Relaxed crystal structures

Cr5O8 (C2/m), relaxed in r2SCAN:
{"group": "C2/m", "cell": {"a": 9.136, "b": 5.835, "c": 6.538, "beta": 133.48}, "sites": [["Cr", "2a", 0, 0, 0], ["Cr", "4i", 0.2723, 0, -0.0093], ["Cr", "4f", 0.25, 0.25, 0.5], ["O", "4i", 0.2829, 0, 0.3276], ["O", "8j", 0.0508, 0.2301, 0.8354], ["O", "4i", 0.2576, 0.5, 0.3219]]}

Ba2Cr5O10 (C2/m), relaxed in r2SCAN:
{"group": "C2/m", "cell": {"a": 5.052, "b": 14.775, "c": 6.391, "beta": 104.16}, "sites": [["Ba", "4h", 0, 0.1221, 0.5], ["Cr", "2a", 0, 0, 0], ["Cr", "4g", 0, 0.2002, 0], ["Cr", "4g", 0, 0.4013, 0], ["O", "4i", 0.7203, 0, 0.1748], ["O", "8j", 0.7143, 0.2003, 0.1608], ["O", "8j", 0.7172, 0.3984, 0.1646]]}

BaCr3O6 (C2/m), relaxed in r2SCAN:
{"group": "C2/m", "cell": {"a": 5.054, "b": 8.702, "c": 6.442, "beta": 104.3}, "sites": [["Ba", "2d", 0, 0.5, 0.5], ["Cr", "2a", 0, 0, 0], ["Cr", "4g", 0, 0.3309, 0], ["O", "4i", 0.7145, 0, 0.16], ["O", "8j", 0.7211, 0.3366, 0.1641]]}

BaCr3O6 (C2/m), relaxed in PBE+U:
{"group": "C2/m", "cell": {"a": 5.143, "b": 8.906, "c": 6.438, "beta": 105.31}, "sites": [["Ba", "2d", 0, 0.5, 0.5], ["Cr", "2a", 0, 0, 0], ["Cr", "4g", 0, 0.3321, 0], ["O", "4i", 0.7173, 0, 0.1619], ["O", "8j", 0.722, 0.3348, 0.1628]]}

Cr5O8 (R-3m), relaxed in r2SCAN:
{"group": "R-3m", "cell": {"a": 5.802, "c": 13.836}, "sites": [["Cr", "3a", 0, 0, 0], ["Cr", "9e", 0.5, 0, 0], ["Cr", "3b", 0, 0, 0.5], ["O", "6c", 0, 0, 0.2681], ["O", "18h", 0.1729, 0.8271, 0.077]]}
